Relaxed surfaces of RbTe2Ni9Zn8Cu (I-4m2)

Miller indices refer to the conventional cell with roughly a = 3.9 Å, c = 41.0 Å. A slab's termination, or an adsorbate's site, needn't be the most stable one. Unless it was free, the lattice is the bulk crystal's, which may come from another functional.

A (001) slab (2 Cu, 18 Ni, 2 Rb, 4 Te and 16 Zn atoms, net moment 2.1 μB), relaxed in r2SCAN:
42
Lattice="5.5142 0 0 0 5.5142 0 0 0 36.2975" pbc="T T F"
Rb 0 0 8.266
Te 2.757 0 10.363
Te 0 2.757 10.363
Ni 4.142 1.372 11.945
Ni 1.372 4.142 11.945
Ni 1.372 1.372 11.952
Ni 4.142 4.142 11.952
Zn 0 0 13.485
Zn 2.757 0 13.517
Zn 0 2.757 13.519
Zn 2.757 2.757 13.463
Ni 1.383 1.382 15.021
Ni 4.131 1.382 15.006
Ni 1.383 4.133 15.006
Ni 4.131 4.133 15.021
Zn 0 2.757 16.549
Zn 0 0 16.556
Zn 2.757 0 16.554
Zn 2.757 2.757 16.566
Ni 1.375 1.379 18.149
Cu 4.14 1.379 18.149
Cu 1.374 4.136 18.149
Ni 4.139 4.136 18.149
Zn 0 0 19.748
Zn 2.757 0 19.732
Zn 0 2.757 19.742
Zn 2.757 2.757 19.743
Ni 1.383 1.376 21.276
Ni 4.131 1.375 21.291
Ni 1.383 4.139 21.291
Ni 4.131 4.139 21.276
Zn 0 0 22.779
Zn 2.757 0 22.835
Zn 0 2.757 22.813
Zn 2.757 2.757 22.78
Ni 1.372 1.385 24.346
Ni 4.142 4.129 24.346
Ni 4.142 1.385 24.353
Ni 1.372 4.129 24.353
Te 0 0 25.935
Te 2.757 2.757 25.934
Rb 0 2.757 28.031

A (101) slab (3 Cu, 27 Ni, 3 Rb, 6 Te and 24 Zn atoms, net moment 3.5 μB), relaxed in r2SCAN with the first 21 atoms held:
63
Lattice="3.8992 0 0 -1.9496 20.4905 0 0 0 27.0859" pbc="T T F"
Te 1.95 1.842 11.831
Ni 0 3.423 11.983
Zn 1.95 4.987 12.132
Ni 0 6.47 12.274
Zn 1.95 8.007 12.421
Cu 0 9.596 12.573
Zn 1.95 11.175 12.723
Ni 0 12.722 12.871
Zn 1.95 14.246 13.017
Ni 0 15.769 13.163
Rb 1.95 19.748 13.543
Ni 1.95 3.245 13.924
Zn 0 4.76 14.069
Ni 1.95 6.298 14.216
Zn 0 7.832 14.362
Ni 1.95 9.411 14.513
Zn 0 10.999 14.665
Ni 1.95 12.523 14.811
Zn 0 14.02 14.954
Ni 1.95 15.576 15.103
Te 0 17.165 15.254
Te 1.95 2.839 7.434
Ni 0 4.078 8.239
Zn 1.95 5.588 8.156
Zn 1.95 8.415 8.476
Ni 0 6.945 8.591
Cu 0 9.956 8.786
Zn 1.95 11.528 8.774
Zn 1.95 14.376 8.919
Ni 0 12.975 9.106
Rb 0 0.274 9.165
Ni 0 15.681 9.342
Ni 1.95 3.658 9.971
Zn 0 5.174 10.28
Ni 1.95 6.719 10.351
Zn 0 8.24 10.556
Ni 1.95 9.781 10.653
Zn 0 11.333 10.827
Ni 1.95 12.834 10.944
Ni 1.95 15.854 11.096
Te 0 17.458 11.078
Zn 0 14.291 11.152
Zn 1.95 4.731 15.934
Te 1.95 1.56 16.019
Ni 0 3.159 16.003
Ni 0 6.175 16.165
Zn 1.95 7.674 16.239
Cu 0 9.22 16.446
Zn 1.95 10.774 16.507
Ni 0 12.289 16.755
Zn 1.95 13.827 16.813
Ni 0 15.355 17.116
Ni 1.95 3.354 17.744
Rb 1.95 18.729 17.93
Ni 1.95 6.073 17.985
Zn 0 4.66 18.183
Ni 1.95 9.066 18.213
Zn 0 7.534 18.377
Ni 1.95 12.026 18.492
Zn 0 10.535 18.662
Ni 1.95 14.87 18.878
Zn 0 13.381 18.962
Te 0 16.162 19.632

A (116) slab (5 Cu, 45 Ni, 5 Rb, 10 Te and 40 Zn atoms, net moment 4 μB), relaxed in r2SCAN with the first 35 atoms held:
105
Lattice="5.5142 0 0 0 22.0108 0 0 0 28.8805" pbc="T T F"
Zn 0 9.598 12.348
Zn 2.757 9.636 12.363
Zn 0 2.792 12.563
Zn 2.757 2.801 12.567
Te 2.757 18.027 12.791
Ni 1.379 7.686 13.06
Ni 4.136 7.699 13.065
Ni 1.379 0.843 13.26
Ni 4.136 0.855 13.265
Te 0 12.525 13.535
Zn 0 5.741 13.759
Zn 2.757 5.75 13.762
Zn 0 20.917 13.962
Zn 2.757 20.955 13.978
Ni 1.379 10.528 14.213
Ni 4.136 10.535 14.215
Cu 1.379 3.753 14.44
Ni 4.136 3.753 14.44
Rb 2.757 14.758 14.44
Ni 1.379 18.988 14.668
Ni 4.136 18.981 14.665
Zn 0 8.6 14.918
Zn 2.757 8.562 14.903
Zn 0 1.765 15.122
Zn 2.757 1.756 15.118
Te 0 16.991 15.346
Ni 1.379 6.663 15.62
Ni 4.136 6.65 15.615
Ni 1.379 21.83 15.82
Ni 4.136 21.817 15.815
Te 2.757 11.489 16.09
Zn 0 4.714 16.317
Zn 2.757 4.704 16.314
Zn 0 19.919 16.533
Zn 2.757 19.88 16.517
Rb 2.769 13.681 6.397
Te 0.013 11.462 6.928
Ni 1.308 9.675 8.179
Ni 4.21 9.694 8.174
Zn 2.777 7.745 8.567
Zn 5.493 7.687 8.585
Zn 2.755 1.096 8.909
Zn 5.513 1.124 8.901
Ni 1.328 12.207 8.98
Ni 4.195 12.206 8.975
Cu 1.4 5.836 9.421
Ni 4.117 5.868 9.517
Ni 4.161 21.304 9.644
Ni 1.35 21.308 9.653
Zn 2.775 3.834 9.846
Zn 5.497 3.834 9.847
Zn 2.76 10.484 9.889
Te 0.001 19.268 9.969
Zn 0.002 10.542 10.052
Ni 1.381 8.565 10.514
Ni 4.134 8.561 10.528
Te 2.766 13.559 10.471
Ni 4.123 1.944 10.708
Ni 1.387 1.965 10.708
Zn 0.01 6.708 11.291
Zn 2.746 6.706 11.306
Rb 0.005 15.887 11.315
Zn 5.513 0.042 11.494
Zn 2.758 21.961 11.466
Ni 1.449 11.643 11.692
Ni 4.071 11.629 11.691
Ni 1.374 4.695 11.851
Cu 4.139 4.704 11.868
Ni 1.351 20.004 12.056
Ni 4.162 20.01 12.061
Ni 1.351 9.512 16.824
Ni 4.162 9.506 16.82
Ni 1.374 2.811 17.029
Cu 4.139 2.801 17.012
Ni 1.449 17.873 17.189
Ni 4.071 17.887 17.189
Zn 5.513 7.464 17.387
Zn 2.758 7.555 17.414
Zn 0.01 0.797 17.59
Zn 2.746 0.8 17.574
Rb 0.005 13.629 17.566
Ni 1.387 5.54 18.172
Ni 4.123 5.561 18.173
Te 2.766 15.957 18.409
Ni 1.381 20.951 18.366
Ni 4.134 20.956 18.353
Zn 0.002 18.974 18.828
Te 0.001 10.248 18.911
Zn 2.775 3.671 19.035
Zn 5.497 3.671 19.034
Zn 2.76 19.032 18.991
Ni 1.35 8.208 19.228
Ni 4.161 8.213 19.236
Ni 4.117 1.637 19.364
Cu 1.4 1.67 19.46
Ni 1.328 17.309 19.9
Ni 4.195 17.311 19.905
Zn 2.755 6.41 19.972
Zn 5.513 6.381 19.979
Zn 2.777 21.772 20.313
Zn 5.493 21.829 20.295
Ni 1.308 19.841 20.701
Ni 4.21 19.823 20.707
Te 0.013 18.054 21.953
Rb 2.769 15.835 22.483

A (118) slab (5 Cu, 45 Ni, 5 Rb, 10 Te and 40 Zn atoms, net moment 5.1 μB), relaxed in r2SCAN with the first 39 atoms held:
105
Lattice="5.5142 0 0 2.7571 23.1881 0 0 0 27.9598" pbc="T T F"
Zn 2.757 20.182 11.792
Zn 5.514 20.219 11.811
Ni 1.379 5.821 11.862
Ni 4.136 5.833 11.869
Zn 2.757 3.819 12.347
Zn 5.514 3.81 12.342
Ni 4.136 18.188 12.28
Ni 6.893 18.181 12.277
Te 2.757 16.128 12.734
Cu 1.379 1.759 12.801
Ni 4.136 1.759 12.801
Te 5.514 10.578 12.867
Ni 1.379 8.518 13.321
Ni 4.136 8.525 13.325
Zn 2.757 22.896 13.259
Zn 5.514 22.888 13.254
Ni 4.136 20.886 13.739
Ni 6.893 20.873 13.732
Zn 2.757 6.488 13.79
Zn 5.514 6.524 13.81
Rb 2.757 12.698 14.013
Zn 2.757 18.907 14.236
Zn 5.514 18.871 14.217
Ni 1.379 4.522 14.294
Ni 4.136 4.509 14.288
Ni 4.136 16.87 14.702
Ni 6.893 16.877 14.706
Zn 2.757 2.499 14.768
Zn 5.514 2.507 14.772
Ni 1.379 0.448 15.226
Cu 4.136 0.448 15.226
Te 5.514 14.817 15.159
Te 2.757 9.267 15.293
Ni 1.379 7.214 15.75
Ni 4.136 7.207 15.746
Zn 2.757 21.576 15.68
Zn 5.514 21.585 15.684
Ni 4.136 19.562 16.158
Ni 6.893 19.574 16.164
Rb 2.76 13.259 6.408
Te 5.517 11.065 6.471
Cu 1.377 4.46 8.101
Zn 5.51 2.376 8.246
Ni 4.138 4.385 8.187
Zn 2.759 2.375 8.25
Ni 4.253 10.934 8.566
Ni 6.78 10.931 8.568
Zn 2.76 8.976 8.801
Zn 5.513 8.909 8.855
Ni 1.375 0.525 9.021
Ni 4.136 0.512 9.003
Zn 2.759 21.709 9.2
Zn 5.509 21.696 9.2
Ni 1.426 7.083 9.499
Ni 4.089 7.078 9.503
Ni 4.13 19.812 9.893
Ni 6.896 19.818 9.896
Zn 2.755 5.133 9.963
Zn 5.516 5.17 9.953
Te 5.517 17.769 10.081
Te 2.76 11.892 10.259
Cu 4.14 3.049 10.354
Ni 1.378 3.055 10.355
Zn 2.76 1.036 10.899
Zn 5.511 1.044 10.903
Ni 1.356 9.82 10.869
Ni 4.159 9.814 10.869
Rb 5.515 14.252 11.066
Zn 5.516 7.79 11.348
Ni 4.13 22.18 11.271
Ni 6.897 22.187 11.275
Zn 2.756 7.859 11.4
Zn 5.513 5.146 16.146
Zn 2.757 5.204 16.174
Zn 2.757 17.508 16.577
Zn 5.515 17.586 16.63
Ni 1.385 3.213 16.759
Ni 4.126 3.221 16.765
Rb 5.515 11.204 16.946
Zn 2.749 1.17 17.108
Zn 5.521 1.177 17.109
Ni 4.156 15.564 17.153
Ni 6.872 15.563 17.154
Cu 4.14 22.284 17.637
Ni 6.888 22.291 17.635
Te 2.758 13.504 17.794
Te 5.514 7.708 17.912
Ni 1.377 5.668 18.048
Ni 4.135 5.67 18.053
Zn 2.737 20.317 18.237
Zn 5.532 20.276 18.216
Ni 4.078 18.318 18.408
Ni 6.95 18.301 18.413
Zn 2.754 3.817 18.808
Zn 5.514 3.825 18.807
Ni 1.377 1.819 18.996
Ni 4.134 1.833 18.965
Zn 5.509 16.522 19.145
Zn 2.763 16.452 19.214
Ni 4.252 14.497 19.471
Ni 6.779 14.503 19.47
Zn 5.532 23.118 19.529
Zn 8.25 23.117 19.527
Rb 2.758 12.179 21.623
Te 5.516 14.382 21.568

A (103) slab (3 Cu, 27 Ni, 3 Rb, 6 Te and 24 Zn atoms, net moment 3.6 μB), relaxed in r2SCAN with the first 25 atoms held:
63
Lattice="3.8992 0 0 -1.9496 21.2195 0 0 0 28.6865" pbc="T T F"
Zn 0 4.239 12.118
Ni 0 12.285 12.397
Ni 1.95 5.724 12.543
Zn 1.95 13.757 12.819
Zn 0 7.204 12.968
Te 1.95 0.704 13.132
Ni 0 15.227 13.24
Ni 1.95 8.729 13.405
Ni 0 2.231 13.57
Zn 0 10.263 13.845
Zn 1.95 3.741 14.003
Ni 1.95 11.734 14.267
Rb 1.95 19.07 14.342
Ni 0 5.173 14.414
Zn 0 13.18 14.681
Zn 1.95 6.658 14.839
Ni 1.95 14.682 15.112
Cu 0 8.192 15.279
Ni 1.95 1.701 15.446
Te 0 16.217 15.552
Zn 1.95 9.716 15.716
Zn 0 3.164 15.866
Ni 0 11.21 16.145
Ni 1.95 4.649 16.292
Zn 1.95 12.682 16.567
Ni 1.95 4.408 8.148
Zn 0 5.763 8.22
Ni 1.95 6.967 8.95
Te 1.95 2.108 9.073
Zn 0 8.45 9.118
Ni 0 3.556 9.7
Ni 1.95 9.793 9.846
Zn 0 11.333 9.992
Rb 1.95 20.485 10.335
Zn 1.95 4.949 10.358
Ni 0 6.351 10.682
Ni 1.95 12.688 10.654
Zn 0 14.187 10.821
Zn 1.95 7.765 11.173
Ni 1.95 15.63 11.442
Te 0 17.152 11.386
Cu 0 9.271 11.543
Ni 1.95 2.773 11.598
Zn 1.95 10.768 12.045
Zn 0 6.154 16.666
Ni 1.95 7.653 17.128
Ni 0 14.158 17.084
Ni 0 1.239 17.176
Te 0 20.961 17.301
Zn 0 9.152 17.53
Zn 1.95 2.708 17.826
Ni 0 4.204 18.033
Ni 1.95 10.584 17.981
Zn 0 11.992 18.33
Rb 1.95 17.674 18.35
Zn 1.95 5.563 18.634
Cu 0 7.119 18.927
Ni 1.95 13.384 18.973
Zn 1.95 8.553 19.524
Te 0 14.837 19.601
Ni 0 10.002 19.741
Zn 1.95 11.201 20.459
Ni 0 12.55 20.545

A (114) slab (5 Cu, 45 Ni, 5 Rb, 10 Te and 40 Zn atoms, net moment 6.5 μB), relaxed in r2SCAN with the first 35 atoms held:
105
Lattice="5.5142 0 0 2.7571 21.1297 0 0 0 28.6283" pbc="T T F"
Rb 5.514 18.971 12.065
Ni 4.136 14.745 12.35
Ni 6.893 14.752 12.352
Zn 2.757 9.937 12.479
Zn 5.514 9.947 12.481
Ni 1.379 5.028 12.58
Ni 4.136 5.015 12.576
Te 5.514 0.167 12.694
Zn 2.757 12.916 13.284
Zn 5.514 12.876 13.273
Ni 1.379 8.047 13.396
Cu 4.136 8.047 13.396
Zn 2.757 3.177 13.507
Zn 5.514 3.217 13.518
Te 5.514 15.926 14.098
Ni 4.136 11.078 14.215
Ni 6.893 11.065 14.212
Zn 5.514 6.146 14.31
Zn 2.757 6.156 14.312
Ni 1.379 1.341 14.439
Ni 4.136 1.348 14.441
Rb 2.757 18.252 14.726
Ni 4.136 14.033 15.014
Ni 6.893 14.025 15.012
Zn 2.757 9.227 15.143
Zn 5.514 9.218 15.14
Ni 1.379 4.295 15.238
Ni 4.136 4.309 15.241
Te 5.514 20.577 15.355
Zn 2.757 12.157 15.935
Zn 5.514 12.196 15.945
Cu 1.379 7.327 16.057
Ni 4.136 7.327 16.057
Zn 2.757 2.497 16.18
Zn 5.514 2.458 16.169
Zn 5.519 14.123 7.929
Te 5.518 16.806 7.989
Zn 2.758 14.135 8.051
Zn 5.512 4.622 8.277
Zn 2.756 4.664 8.259
Cu 4.142 9.502 8.271
Ni 1.376 9.46 8.365
Rb 2.76 19.27 8.454
Zn 2.744 7.513 8.874
Zn 5.524 7.513 8.878
Ni 4.177 12.44 8.978
Ni 6.855 12.436 8.985
Ni 1.414 2.921 9.218
Ni 4.098 2.925 9.227
Ni 4.162 15.397 9.651
Ni 6.873 15.39 9.654
Te 2.758 0.903 9.753
Ni 1.366 5.736 9.93
Ni 4.142 5.761 9.929
Zn 2.761 10.689 9.869
Zn 5.512 10.66 9.89
Zn 2.761 13.569 10.639
Cu 1.384 8.709 10.747
Ni 4.128 8.7 10.727
Zn 5.513 13.616 10.664
Zn 5.514 3.86 10.922
Zn 2.756 3.959 10.937
Te 2.762 16.649 11.294
Ni 4.132 11.773 11.599
Ni 6.897 11.789 11.599
Ni 1.426 2.004 11.737
Ni 4.085 1.997 11.733
Zn 2.757 6.855 11.659
Zn 5.513 6.862 11.658
Ni 1.361 10.31 16.781
Ni 4.15 10.298 16.775
Zn 2.755 5.471 16.933
Zn 5.517 5.474 16.934
Te 2.752 15.058 16.907
Ni 1.296 0.53 17.06
Ni 4.225 0.518 17.061
Zn 2.765 8.488 17.778
Zn 5.507 8.506 17.808
Ni 4.179 13.197 17.827
Ni 6.844 13.2 17.834
Ni 1.384 3.72 17.895
Ni 4.133 3.723 17.908
Rb 5.514 17.248 18.086
Zn 2.759 11.272 18.438
Te 2.766 19.842 18.479
Zn 2.761 1.785 18.559
Zn 5.504 11.217 18.557
Zn 5.516 1.875 18.721
Ni 1.367 6.58 18.717
Cu 4.152 6.558 18.71
Ni 1.427 9.556 19.557
Ni 4.082 9.558 19.598
Ni 1.432 0.242 19.804
Ni 4.095 0.241 19.801
Zn 5.539 4.72 19.766
Zn 2.734 4.791 19.753
Te 5.508 13.978 19.959
Ni 7.029 12.039 20.236
Ni 3.979 12.051 20.243
Ni 1.462 2.821 20.344
Ni 4.058 2.846 20.334
Zn 2.739 7.73 20.395
Zn 5.528 7.793 20.381
Te 2.775 1.188 21.763
Rb 2.773 20.206 22.552

A (118) slab (5 Cu, 45 Ni, 5 Rb, 10 Te and 40 Zn atoms, net moment 7 μB), relaxed in r2SCAN with the first 42 atoms held:
105
Lattice="5.5142 0 0 2.7571 23.1881 0 0 0 29.3956" pbc="T T F"
Zn 2.757 6.441 12.28
Zn 5.514 6.433 12.276
Cu 1.379 4.382 12.734
Ni 4.136 4.382 12.734
Te 2.757 18.751 12.667
Te 5.514 13.201 12.801
Zn 2.757 2.322 13.188
Zn 5.514 2.331 13.192
Ni 1.379 11.141 13.254
Ni 4.136 11.148 13.258
Ni 1.379 0.32 13.672
Ni 4.136 0.308 13.666
Zn 2.757 9.11 13.723
Zn 5.514 9.147 13.743
Rb 2.757 15.32 13.947
Ni 1.379 7.144 14.227
Ni 4.136 7.132 14.221
Zn 2.757 21.53 14.17
Zn 5.514 21.494 14.15
Ni 4.136 19.492 14.635
Ni 6.893 19.499 14.639
Zn 2.757 5.121 14.701
Zn 5.514 5.13 14.706
Te 5.514 17.44 15.092
Ni 1.379 3.07 15.159
Cu 4.136 3.07 15.159
Te 2.757 11.889 15.226
Zn 2.757 1.02 15.618
Zn 5.514 1.011 15.613
Ni 1.379 9.837 15.683
Ni 4.136 9.83 15.679
Zn 5.514 7.799 16.149
Ni 4.136 22.185 16.091
Ni 6.893 22.197 16.098
Zn 2.757 7.835 16.168
Rb 5.514 14.009 16.372
Ni 1.379 5.821 16.646
Zn 2.757 20.182 16.575
Zn 5.514 20.219 16.595
Ni 4.136 5.833 16.653
Ni 4.136 18.188 17.064
Ni 6.893 18.181 17.061
Rb 2.758 15.597 6.197
Te 5.515 13.431 6.381
Ni 4.249 13.427 8.484
Ni 6.78 13.423 8.484
Zn 5.51 11.403 8.835
Zn 2.761 11.475 8.766
Ni 1.439 9.611 9.558
Ni 4.075 9.597 9.56
Zn 2.738 7.579 9.745
Zn 5.53 7.625 9.761
Te 5.507 20.522 9.898
Ni 3.999 22.478 9.967
Ni 7.018 22.481 9.972
Te 2.756 14.479 10.129
Cu 4.141 5.624 10.377
Ni 1.373 5.646 10.467
Zn 5.53 3.585 10.63
Zn 2.742 3.571 10.664
Ni 4.154 12.425 10.818
Ni 6.874 12.424 10.817
Rb 5.514 16.941 10.931
Ni 1.341 1.638 11.243
Ni 4.168 1.656 11.26
Zn 5.514 10.391 11.331
Zn 2.758 10.471 11.381
Ni 1.383 8.396 11.791
Ni 4.13 8.402 11.787
Zn 5.512 22.933 11.783
Zn 2.756 22.867 11.864
Ni 4.155 20.828 12.133
Ni 6.87 20.82 12.124
Zn 2.756 3.808 17.056
Zn 5.516 3.81 17.053
Cu 1.379 1.818 17.598
Ni 4.138 1.817 17.614
Te 2.763 16.1 17.669
Te 5.519 10.392 17.868
Ni 1.374 8.325 18.032
Ni 4.139 8.333 18.036
Zn 2.748 22.928 17.973
Zn 5.524 22.932 17.979
Ni 4.139 20.984 18.525
Ni 6.888 20.973 18.533
Zn 2.761 6.424 18.7
Zn 5.509 6.436 18.711
Ni 1.372 4.43 18.925
Ni 4.142 4.414 18.915
Zn 5.515 18.928 18.922
Zn 2.756 18.985 18.954
Ni 4.154 16.984 19.548
Ni 6.874 16.981 19.54
Zn 2.74 2.567 19.688
Zn 5.533 2.565 19.703
Ni 1.37 0.5 19.807
Cu 4.144 0.525 19.904
Rb 2.758 13.025 19.95
Zn 2.774 21.752 20.548
Zn 5.495 21.777 20.568
Ni 4.177 19.759 20.761
Ni 6.851 19.774 20.761
Te 5.515 15.291 20.898
Zn 2.751 17.928 21.374
Zn 5.521 17.916 21.497

A (105) slab (4 Cu, 36 Ni, 4 Rb, 8 Te and 32 Zn atoms, net moment 4.9 μB), relaxed in r2SCAN with the first 55 atoms held:
84
Lattice="3.8992 0 0 -1.9496 22.6071 0 0 0 33.5575" pbc="T T F"
Cu 0 8.361 12.379
Te 0 22.259 12.539
Zn 0 13.38 12.617
Ni 1.95 4.7 12.79
Zn 1.95 9.792 13.063
Ni 0 1.085 13.224
Ni 1.95 14.79 13.291
Rb 1.95 19.245 13.259
Zn 0 6.09 13.455
Ni 0 11.195 13.734
Zn 1.95 2.502 13.901
Te 0 16.23 13.979
Ni 1.95 7.521 14.139
Zn 1.95 12.576 14.394
Ni 0 3.847 14.543
Zn 0 8.961 14.827
Ni 1.95 0.251 14.986
Ni 0 13.956 15.053
Zn 1.95 5.24 15.209
Ni 1.95 10.342 15.487
Zn 0 1.625 15.642
Cu 0 6.68 15.898
Zn 0 11.698 16.135
Te 0 20.578 16.057
Ni 1.95 3.019 16.308
Zn 1.95 8.111 16.581
Ni 1.95 22.011 16.742
Ni 1.95 13.109 16.809
Rb 1.95 17.563 16.777
Zn 0 4.408 16.973
Ni 0 9.514 17.252
Zn 1.95 0.821 17.419
Te 0 14.549 17.497
Ni 1.95 5.839 17.657
Zn 1.95 10.895 17.912
Ni 0 2.165 18.062
Zn 0 7.279 18.345
Ni 0 21.177 18.504
Ni 0 12.275 18.571
Zn 1.95 3.559 18.728
Ni 1.95 8.66 19.005
Zn 1.95 22.55 19.16
Cu 0 4.999 19.416
Te 0 18.896 19.575
Zn 0 10.017 19.653
Ni 1.95 1.337 19.827
Zn 1.95 6.43 20.099
Ni 1.95 11.427 20.327
Rb 1.95 15.882 20.295
Ni 1.95 20.33 20.26
Zn 0 2.727 20.491
Ni 0 7.832 20.77
Zn 0 21.747 20.937
Te 0 12.868 21.015
Ni 1.95 4.158 21.175
Ni 1.95 4.398 8.211
Zn 0 5.694 8.488
Te 1.95 1.969 8.63
Ni 1.95 6.675 9.463
Ni 0 3.225 9.568
Rb 1.95 21.952 9.621
Zn 0 8.083 9.814
Zn 1.95 4.401 10.492
Ni 1.95 9.188 10.768
Ni 0 5.698 11.044
Zn 0 10.687 11.2
Ni 1.95 2.009 11.334
Zn 1.95 6.967 11.792
Zn 0 3.328 12.069
Ni 1.95 11.949 12.073
Ni 0 0.553 21.474
Zn 1.95 9.227 21.459
Zn 0 5.568 21.798
Ni 0 10.592 22.148
Zn 1.95 1.832 22.282
Ni 1.95 6.909 22.476
Cu 0 3.344 22.861
Zn 0 8.25 23.053
Zn 1.95 4.668 23.679
Ni 1.95 9.532 23.928
Ni 0 6.067 24.125
Te 0 10.908 24.677
Zn 1.95 7.166 25.015
Ni 0 8.512 25.316

A (112) slab (4 Cu, 36 Ni, 4 Rb, 8 Te and 32 Zn atoms, net moment 5.7 μB), relaxed in r2SCAN with the first 32 atoms held:
84
Lattice="5.5142 0 0 0 20.583 0 0 0 26.733" pbc="T T F"
Te 2.757 1.649 11.328
Ni 1.379 12.665 11.426
Ni 4.136 12.651 11.424
Zn 0 4.739 11.745
Zn 2.757 4.78 11.751
Ni 1.379 15.698 11.836
Ni 4.136 15.69 11.835
Zn 0 7.796 12.159
Zn 2.757 7.787 12.157
Zn 0 10.95 12.585
Zn 2.757 10.94 12.584
Ni 1.379 3.046 12.908
Ni 4.136 3.038 12.907
Zn 0 13.957 12.991
Zn 2.757 13.997 12.997
Ni 1.379 6.085 13.318
Ni 4.136 6.071 13.317
Te 0 17.087 13.415
Ni 1.379 9.184 13.737
Cu 4.136 9.184 13.737
Rb 2.757 19.475 13.737
Te 0 1.28 14.06
Ni 1.379 12.282 14.156
Ni 4.136 12.296 14.158
Zn 0 4.41 14.483
Zn 2.757 4.37 14.478
Ni 1.379 15.321 14.567
Ni 4.136 15.329 14.568
Zn 0 7.417 14.89
Zn 2.757 7.427 14.891
Zn 0 10.571 15.316
Zn 2.757 10.58 15.317
Rb 2.764 16.473 6.091
Te 0.01 14.554 7.188
Te 5.513 2.855 8.101
Cu 4.16 9.942 8.454
Ni 1.357 9.925 8.553
Ni 1.329 13.067 8.761
Ni 4.19 13.079 8.755
Ni 1.34 15.737 8.998
Ni 4.181 15.738 8.995
Zn 5.507 5.256 9.064
Zn 2.765 5.095 9.163
Zn 0.01 8.055 9.294
Zn 2.745 8.09 9.313
Zn 2.762 11.405 9.804
Zn 5.512 11.38 9.856
Rb 0.001 20.163 10.066
Ni 1.348 3.389 10.201
Ni 4.17 3.388 10.209
Zn 2.759 14.275 10.275
Te 2.763 17.333 10.25
Zn 0 14.342 10.389
Ni 1.382 6.481 10.59
Ni 4.133 6.509 10.589
Cu 1.382 9.536 11.003
Ni 4.128 9.531 10.984
Ni 4.068 2.547 15.649
Ni 1.45 2.535 15.652
Zn 2.751 13.545 15.654
Zn 0.006 13.617 15.672
Ni 1.391 5.833 16.068
Ni 4.125 5.83 16.058
Te 2.761 16.647 16.37
Cu 1.398 8.749 16.481
Ni 4.115 8.766 16.49
Zn 0.004 4.053 16.942
Ni 1.374 11.906 16.911
Ni 4.14 11.918 16.891
Zn 2.758 4.084 17.104
Te 2.769 0.866 17.242
Ni 1.401 14.776 17.244
Ni 4.112 14.762 17.234
Rb 0.006 18.877 17.424
Zn 2.779 7.077 17.814
Zn 5.486 7.183 17.787
Zn 2.774 10.196 17.946
Zn 5.493 10.177 17.927
Ni 1.249 2.562 18.22
Ni 4.273 2.57 18.226
Zn 0.003 13.217 18.414
Zn 2.754 13.192 18.429
Ni 4.24 5.244 18.545
Ni 1.279 5.272 18.529
